Relaxed structures: amorphous Al59Si34Hf7 oxynitride with 46% N

A learned potential made each cell by melting and quenching, and DFT then relaxed it at 0 K.

A cell of the glass, with its volume free (Al24Hf3N26O31Si14), relaxed in r2SCAN+rVV10:
98
Lattice="10.3501 0 0 0 10.3501 0 0 0 10.3501" pbc="T T T"
Al 7.326 6.974 0.057
O 1.811 8.78 0.053
N 3.661 1.457 0.208
Hf 1.783 0.665 0.355
Al 3.767 3.234 0.417
O 1.302 5.446 0.38
N 4.62 9.239 0.361
O 3.475 6.54 0.618
Si 9.14 0.727 0.846
Al 0.736 3.549 0.848
N 9.49 9.39 0.767
N 8.924 6.329 0.978
O 5.488 3.244 1.069
Si 4.336 0.312 1.241
Al 3.278 8.297 1.175
O 6.148 6.428 1.294
N 0.21 1.615 1.492
Hf 10.345 7.78 1.508
O 7.719 3.841 1.563
N 2.63 3.774 1.805
Al 2.402 5.613 1.948
N 2.827 10.13 1.991
Si 8.703 5.078 2.098
O 5.644 0.713 2.222
Al 6.64 2.354 2.244
N 8.135 1.047 2.28
O 1.916 7.394 2.252
N 10.266 4.442 2.39
Si 5.845 7.224 2.648
O 4.344 7.892 2.73
O 6.923 8.394 2.769
Al 7.026 10.084 3.052
Al 9.768 1.395 3.233
Al 2.953 3.266 3.515
O 8.159 5.716 3.541
N 10.072 8.286 3.47
Al 2.512 0.324 3.7
Al 2.942 7.579 3.746
O 2.94 5.804 3.794
Si 0.034 4.073 4.013
O 5.738 6.245 4.015
N 3.651 1.639 4.057
O 6.39 2.551 4.159
O 1.427 3.243 4.393
Al 9.309 6.923 4.387
N 0.606 0.522 4.466
N 9.365 2.729 4.532
N 2.424 9.085 4.577
O 4.239 3.931 4.696
Si 0.64 9.102 4.658
O 7.357 10.097 4.789
Si 4.84 2.388 4.918
N 10.271 5.452 5.039
Al 4.353 5.642 5.047
Al 7.078 5.909 5.255
Al 7.745 2.718 5.409
Al 0.494 2.14 5.701
N 8.113 7.402 5.676
Si 7.343 8.941 5.958
N 3.463 7.01 6.109
N 0.659 8.034 6.107
O 5.733 8.539 6.124
N 7.862 4.391 6.264
Al 2.514 8.617 6.318
O 5.056 2.144 6.459
Si 9.531 4.777 6.507
N 5.655 5.762 6.57
Hf 1.418 6.016 6.685
O 7.593 1.721 6.867
N 0.623 3.823 6.882
Si 5.01 7.308 6.947
O 10.344 1.473 7.326
Al 9.398 7.836 7.286
N 8.289 9.378 7.34
N 9.834 6.006 7.632
Al 8.79 0.736 7.705
Al 6.035 1.701 7.815
Al 6.652 4.724 7.758
O 2.609 9.37 7.874
O 5.704 0.168 8.494
Al 0.343 2.917 8.47
N 2.032 6.8 8.544
O 5.098 7.813 8.491
O 0.115 9.009 8.555
O 6.24 3.207 8.736
Si 1.63 8.451 8.804
O 8.812 7.529 9.204
N 7.284 5.441 9.33
Si 5.552 9.176 9.349
O 3.483 4.45 9.443
Al 9.208 5.637 9.4
N 8.669 0.711 9.531
Si 8.763 9.214 9.479
O 1.442 2.473 9.737
O 9.79 3.921 9.688
Si 2.642 5.793 9.763
O 7.06 8.777 9.971
Al 6.665 4.043 10.348

A cell of the glass, with its volume free (Al25Hf3N27O31Si14), relaxed in r2SCAN+rVV10:
100
Lattice="10.4134 0 0 0 10.4134 0 0 0 10.4134" pbc="T T T"
O 8.715 1.825 0.062
Si 7.116 2.149 0.1
N 2.381 5.766 0.127
Al 1.41 7.369 0.143
O 0.136 4.258 0.533
N 10.113 6.928 0.625
N 7.658 8.185 0.576
Hf 10.373 2.324 1.13
N 6.621 3.383 1.147
N 4.931 9.06 1.342
Si 5.599 0.224 1.399
O 2.035 8.549 1.386
Al 2.642 1.797 1.471
Al 2.322 5.003 1.821
Al 6.256 7.792 1.772
Al 9.164 8.032 1.756
O 1.254 0.772 1.882
N 4.405 1.358 1.933
Al 9.97 5.489 1.857
Si 3.512 8.685 2.171
O 6.984 0.425 2.283
O 1.878 3.26 2.331
N 6.02 6.009 2.424
O 9.707 9.514 2.511
N 9.136 3.999 2.58
Al 1.14 9.644 2.816
O 1.076 5.626 2.934
O 9.478 1.584 3.008
Hf 7.066 4.312 3.007
O 3.638 4.743 3.014
N 9.137 6.787 3.109
Al 8.456 0.136 3.25
N 3.729 7.423 3.252
O 2.988 9.78 3.323
Si 4.608 6.036 3.408
O 6.784 8.391 3.405
Si 4.639 1.679 3.61
O 5.948 2.779 3.839
Si 9.503 2.988 3.823
Al 2.428 3.701 4.101
Al 0.276 6.723 4.17
Al 7.759 7.076 4.223
N 1.166 8.297 4.334
N 3.279 2.157 4.465
Al 3.136 8.486 4.7
N 5.255 0.527 4.799
O 0.432 3.075 4.819
O 7.297 5.482 4.824
O 8.265 3.024 4.891
Al 6.384 9.328 4.904
N 7.895 0.205 4.997
O 0.606 0.533 5.035
O 4.808 5.829 5.027
Al 6.78 1.686 5.064
O 7.762 8.144 5.625
N 2.507 4.646 5.71
O 4.862 8.445 5.698
Al 0.857 9.368 5.741
O 10.174 6.187 5.779
Si 0.597 1.821 5.964
Hf 3.585 0.908 6.05
O 2.589 9.591 6.123
Si 3.987 5.23 6.339
Al 6.656 5.47 6.483
Al 8.439 3.143 6.692
Al 8.367 0.372 6.801
O 9.614 1.812 6.869
N 7.027 2.011 6.912
N 5.326 4.196 6.86
N 1.88 2.183 6.985
Si 1.844 4.024 7.133
O 10.151 9.477 7.102
O 8.323 4.825 7.162
Si 9.77 5.757 7.273
Si 4.868 7.745 7.29
Al 7.7 8.037 7.359
N 3.686 6.522 7.464
N 6.334 6.925 7.526
Si 5.715 2.788 7.674
N 0.454 4.645 7.948
N 4.524 1.526 7.971
N 7.399 9.769 8.038
N 9.233 7.207 8.204
O 4.649 9.042 8.267
Al 5.643 0.011 8.531
N 2.931 4.052 8.455
Si 10.294 8.639 8.536
Al 2.847 2.23 8.706
O 1.336 8.159 8.972
Al 3.651 5.622 9.127
O 6.519 3.16 9.172
Al 1.378 4.294 9.674
O 9.614 9.571 9.669
Al 7.875 9.724 9.903
O 5.115 5.335 9.995
Al 8.597 6.836 9.983
O 7.794 5.339 10.13
N 6.348 0.592 10.238
N 1.849 2.346 10.246
Si 6.428 4.542 10.318

A cell of the glass, with its volume free (Al24Hf3N26O31Si14), relaxed in r2SCAN+rVV10:
98
Lattice="10.4245 0 0 0 10.4245 0 0 0 10.4245" pbc="T T T"
O 8.623 3.94 0.004
N 7.363 6.528 0.025
Si 7.267 4.867 0.19
O 2.262 8.385 0.311
O 5.779 1.768 0.676
Hf 7.007 8.104 1.39
N 0.542 0.225 1.546
Al 1.043 8.752 1.543
Al 9.065 0.585 1.629
Si 0.49 5.662 1.656
N 3.467 0.002 1.752
Al 4.279 1.628 1.75
O 0.169 7.272 1.768
Al 6.685 2.645 1.912
N 7.057 4.462 1.871
N 2.816 2.601 2.202
N 5.289 7.603 2.306
O 1.977 5.352 2.377
N 7.932 9.848 2.524
Al 1.94 0.987 2.611
N 8.363 2.158 2.571
Al 3.999 8.859 2.656
Si 8.516 3.954 2.813
N 10.009 4.721 2.812
O 7.849 7.079 2.914
O 2.184 8.438 2.946
O 5.491 2.024 3.028
Si 2.914 4.107 2.963
O 4.408 4.768 3.153
Hf 6.092 5.86 3.374
Al 8.459 8.549 3.788
Al 7.81 0.837 3.856
O 7.63 4.241 4.147
O 10.196 8.603 4.11
Si 1.263 8.061 4.249
O 4.54 9.61 4.191
Al 0.627 4.931 4.386
N 1.519 0.736 4.454
N 2.212 3.861 4.606
Al 5.192 2.03 4.733
O 1.204 6.557 4.84
O 9.079 0.424 4.936
O 3.612 1.544 5.116
N 7.19 8.664 5.126
N 6.497 0.857 5.24
Si 5.87 9.664 5.235
Si 2.004 2.284 5.417
O 2.281 8.622 5.421
Si 0.134 0.584 5.483
Al 3.231 10.214 5.493
O 5.249 3.531 5.563
N 6.43 5.902 5.597
Al 6.954 4.134 5.744
O 9.931 4.763 5.783
O 3.629 6.085 5.861
N 0.349 2.152 6.132
Al 3.611 4.249 6.072
Al 7.25 7.354 6.335
N 8.042 2.905 6.527
Al 2.343 7.118 6.467
O 4.834 9.644 6.513
O 0.314 9.804 6.647
Si 9.662 3.317 6.711
Al 7.417 1.25 6.883
O 2.642 2.961 6.911
Al 5.106 6.22 6.852
O 2.653 0.349 7.096
Al 9.958 5.775 7.346
O 1.194 6.266 7.522
N 8.719 7.211 7.483
O 4.526 4.762 7.629
Al 9.583 8.853 7.614
O 8.377 10.207 7.674
N 5.952 7.533 7.778
N 2.922 8.075 7.978
Al 1.665 9.568 8.027
Al 4.618 8.805 8.089
Al 2.792 1.717 8.241
N 9.976 4.13 8.156
N 6.711 1.285 8.641
O 0.372 8.549 8.838
Al 7.375 7.462 8.932
Si 7.859 0.165 9.236
N 4.064 2.618 9.198
Si 4.382 4.34 9.207
N 1.802 0.514 9.416
Hf 1.899 6.814 9.432
Si 5.721 2.324 9.515
O 4.563 9.798 9.499
N 6.022 4.063 9.726
Si 10.148 4.008 9.808
O 3.402 5.489 9.786
O 7.399 9.091 9.816
N 9.151 0.653 10.196
Si 0.425 1.006 10.325
O 0.498 2.643 10.32
N 0.519 5.393 10.402
Al 3.133 9.94 10.421

A cell of the glass, with its volume free (Al25Hf3N27O31Si14), relaxed in r2SCAN+rVV10:
100
Lattice="10.3035 0 0 0 10.3035 0 0 0 10.3035" pbc="T T T"
O 1.573 2.674 0.244
O 1.832 5.347 0.271
O 1.11 10.087 0.321
N 3.12 8.009 0.404
Al 5.189 5.061 0.491
O 8.302 0.139 0.725
Al 3.924 2.139 0.706
O 5.27 0.858 0.811
Si 7.893 3.34 0.79
O 6.885 4.681 0.839
N 9.46 3.947 1.059
Al 7.278 6.435 1.201
Al 2.174 4.015 1.343
O 5.504 6.589 1.322
N 10.298 7.581 1.258
Al 1.519 8.578 1.292
Al 1.208 1.231 1.352
N 4.044 3.941 1.491
N 2.951 1.255 2.068
Si 8.519 0.742 2.221
N 7.614 2.337 2.183
Hf 3.982 7.597 2.309
Al 4.572 0.498 2.43
N 10.116 1.312 2.527
Al 9.96 3.18 2.772
O 1.467 3.434 2.809
O 8.214 6.434 2.761
Si 9.8 7.211 2.817
O 5.077 9.208 2.765
N 2.217 8.554 2.967
Si 4.262 4.395 3.319
N 7.781 10.073 3.386
Si 6.552 2.563 3.49
O 5.316 1.545 3.55
N 5.949 4.205 3.647
N 3.724 5.975 3.62
O 0.43 6.117 3.648
Al 2.457 1.968 3.765
O 9.763 8.379 3.915
Al 6.45 8.956 3.88
Al 7.044 5.728 4.066
N 6.013 7.207 4.267
N 9.487 3.976 4.447
N 3.59 3.388 4.552
Si 2.208 8.944 4.584
Al 8.965 9.716 4.679
N 2.728 0.327 4.837
O 7.366 2.326 4.879
Si 0.063 5.319 5.003
Si 4.506 6.773 4.99
O 1.326 2.346 5.227
O 5.974 9.691 5.417
Si 8.294 3.487 5.544
N 3.577 8.194 5.453
O 9.671 0.724 5.701
N 7.309 4.898 5.738
Al 4.285 10.065 5.684
Si 2.402 3.485 5.77
Al 5.514 4.144 5.905
O 1.446 4.874 5.908
Al 1.217 0.674 6.034
N 1.142 8.889 6.015
O 8.373 8.776 6.137
N 4.65 5.745 6.386
N 9.712 6.221 6.425
Al 9.917 8.095 6.688
N 8.601 2.893 7.129
Al 2.63 8.124 7.124
Si 9.263 1.334 7.233
N 2.962 2.881 7.211
Al 7.927 5.881 7.166
Hf 6.699 9.386 7.307
N 4.694 0.342 7.362
N 5.705 3.002 7.381
Al 0.695 5.526 7.647
O 6.687 7.181 7.578
Si 4.349 2.019 7.746
Si 5.141 6.535 7.813
O 8.07 0.425 7.882
N 0.572 1.146 7.896
O 2.057 6.648 8.018
O 4.341 7.958 8.02
Si 7.207 3.239 8.206
O 2.369 9.399 8.344
O 0.8 3.976 8.494
O 7.389 4.842 8.463
O 9.985 8.568 8.511
Al 1.814 2.494 8.652
Al 0.789 9.911 8.889
O 9.928 6.033 9.088
O 4.54 5.717 9.221
N 3.593 1.661 9.298
O 6.149 9.634 9.286
Hf 4.115 9.834 9.315
Al 2.831 6.546 9.64
N 7.287 2.467 9.725
Al 9.45 7.522 9.932
Al 0.158 4.65 10.036
Al 6.915 0.69 10.169
O 7.785 7.39 10.229

A cell of the glass, with its volume free (Al24Hf3N26O31Si14), relaxed in r2SCAN+rVV10:
98
Lattice="10.4182 0 0 0 10.4182 0 0 0 10.4182" pbc="T T T"
N 5.162 10.008 0.044
Al 6.463 0.928 0.167
O 0.644 9.942 0.65
Al 3.816 2.608 0.734
N 6.148 4.927 0.674
N 7.014 7.751 0.68
O 5.644 2.366 0.793
Si 8.587 8.259 0.767
N 3.092 0.858 0.895
N 8.391 3.27 0.874
O 9.617 6.989 0.99
Al 3.019 6.915 1.069
N 7.751 0.611 1.438
Si 9.05 1.764 1.392
Si 6.798 3.579 1.357
Al 6.038 6.471 1.511
Al 1.385 0.619 1.782
O 3.276 8.522 1.848
Al 4.447 9.88 1.753
N 10.373 1.618 2.44
O 3.832 3.065 2.435
O 3.311 5.831 2.355
O 8.677 8.758 2.396
Si 7.439 9.974 2.737
O 1.067 7.747 2.84
N 5.76 9.502 2.975
N 6.625 3.487 3.065
Al 9.766 7.291 3.14
O 6.02 6.47 3.292
Si 2.372 8.557 3.281
O 2.144 10.269 3.301
Si 5.115 2.912 3.484
Hf 2.678 4.455 3.569
O 0.759 4.891 3.572
N 8.741 5.842 3.862
O 4.755 1.38 4.091
Al 7.055 5.074 4.142
Al 0.136 2.054 4.238
N 7.774 0.141 4.281
O 1.922 2.43 4.269
Al 5.18 7.73 4.276
Al 2.907 1.013 4.517
O 4.525 3.972 4.53
N 3.415 8.231 4.524
Si 9.9 4.851 4.552
Al 5.978 0.101 4.717
O 9.893 8.126 4.755
Al 9.142 9.696 5.034
N 9.577 3.321 5.166
O 10.406 0.59 5.322
O 2.882 5.439 5.297
O 5.909 8.914 5.498
N 6.824 4.41 5.927
O 5.376 6.675 5.875
N 3.164 0.268 6.14
O 0.178 5.717 6.134
Al 3.14 8.877 6.223
Al 8.191 3.183 6.36
Hf 4.543 4.715 6.437
Al 1.933 6.145 6.488
Al 10.295 7.766 6.507
O 5.713 1.031 6.58
O 1.671 7.907 6.68
O 3.83 2.89 6.815
O 8.293 1.383 6.948
Si 5.925 7.976 6.866
N 9.211 9.218 6.876
Al 9.917 0.494 7.015
Si 4.055 1.339 7.07
O 4.335 8.21 7.548
Al 7.088 5.201 7.634
Si 6.93 0.663 7.669
Al 9.898 5.225 7.796
N 7.08 7.092 7.887
N 6.795 9.406 7.926
N 8.516 4.052 8.047
N 2.835 5.67 7.963
Si 8.395 8.369 8.157
O 5.503 4.809 8.27
N 9.721 7.021 8.255
O 0.477 0.391 8.408
O 3.901 1.104 8.668
Al 3.082 7.408 8.893
O 6.888 1.495 9.021
N 0.377 4.585 9.332
O 2.8 9.136 9.327
Si 2.103 4.965 9.417
Hf 5.866 8.257 9.594
Al 9.285 3.396 9.665
N 8.95 9.161 9.741
Si 3.568 0.025 9.831
Si 10.195 10.388 9.804
Al 4.828 5.031 9.871
Al 0.067 6.539 9.935
N 3.28 4.005 10.149
O 9.692 1.556 10.189
N 1.844 6.599 10.156
N 4.47 6.892 10.236

A cell of the glass, with its volume free (Al24Hf3N26O31Si14), relaxed in r2SCAN+rVV10:
98
Lattice="10.2792 0 0 0 10.2792 0 0 0 10.2792" pbc="T T T"
Hf 10.008 4.328 0.038
Al 5.666 8.903 0.161
Al 5.939 1.769 0.351
N 0.901 5.962 0.503
Al 8.895 1.327 0.578
N 7.282 8.03 0.581
N 4.427 7.79 0.784
Si 2.824 8.063 1.023
N 5.407 0.165 1.109
N 10.089 2.655 1.114
O 3.071 1.941 1.338
Al 2.434 4.851 1.339
O 4.297 4.713 1.704
N 2.26 9.581 1.665
Al 3.738 0.466 1.952
Hf 7.714 6.168 1.956
Al 4.558 6.503 2.014
Al 7.636 9.121 2.04
O 5.587 2.368 2.09
N 8.09 0.612 2.157
O 6.928 4.39 2.235
Al 0.504 6.575 2.249
N 2.627 6.677 2.155
Si 0.465 2.692 2.623
Si 5.467 3.898 2.592
O 1.554 3.998 2.841
N 9.464 5.465 2.778
Al 6.11 0.799 2.947
O 8.441 7.922 3.03
O 1.033 1.271 3.069
N 5.915 6.701 3.142
Al 1.104 9.847 3.291
N 0.762 8.02 3.419
O 6.359 9.344 3.402
O 4.285 0.574 3.662
Al 8.715 1.121 3.809
O 9.452 2.795 3.762
Al 2.436 7.404 3.855
O 5.042 3.998 4.139
Si 5.808 8.006 4.167
Al 8.95 4.507 4.265
Al 9.49 8.226 4.389
O 7.054 1.541 4.486
Al 1.793 4.402 4.699
N 4.114 8.192 4.727
N 9.634 10.072 4.743
O 2.674 2.943 5.01
N 2.499 6.032 5.008
O 1.891 9.873 5.028
N 7.41 5.069 5.145
Al 3.672 10.041 5.106
Si 5.873 4.488 5.456
N 0.094 4.443 5.649
O 6.699 8.03 5.609
O 9.382 7.094 5.783
Si 3.675 6.81 5.888
Si 0.525 0.082 5.973
Si 6.809 1.754 6.123
Al 7.627 6.541 6.287
Si 2.469 2.205 6.402
N 4.933 5.719 6.395
N 0.88 1.638 6.519
O 6.105 0.383 6.648
O 3.512 0.844 6.607
N 5.858 3.11 6.559
O 8.274 2.269 6.738
Si 10.089 5.804 6.676
Al 9.942 2.933 6.802
O 3.141 7.867 7.051
O 0.254 9.443 7.305
O 8.661 5.497 7.438
Al 6.485 9.019 7.351
O 2.956 3.229 7.559
O 0.964 6.14 7.731
Al 4.655 3.404 7.921
Si 5.45 6.078 8.022
N 6.75 7.143 7.975
O 7.968 9.581 8.086
Al 4.116 0.618 8.327
O 9.78 3.473 8.496
Hf 7.671 3.7 8.586
Si 3.591 8.033 8.62
N 4.862 9.228 8.626
Si 9.47 9.427 8.593
O 5.746 4.623 8.707
O 4.129 6.507 8.85
O 9.566 7.793 9.05
Al 0.87 6.979 9.247
O 2.479 0.923 9.291
N 4.623 2.17 9.307
Al 7.955 7.023 9.429
N 2.167 8.303 9.622
N 9.957 0.052 9.93
N 7.536 2.201 9.87
Si 3.04 2.342 10.073
N 8.194 5.307 10.133
O 2.304 3.798 10.154
Al 1.442 10.067 10.225
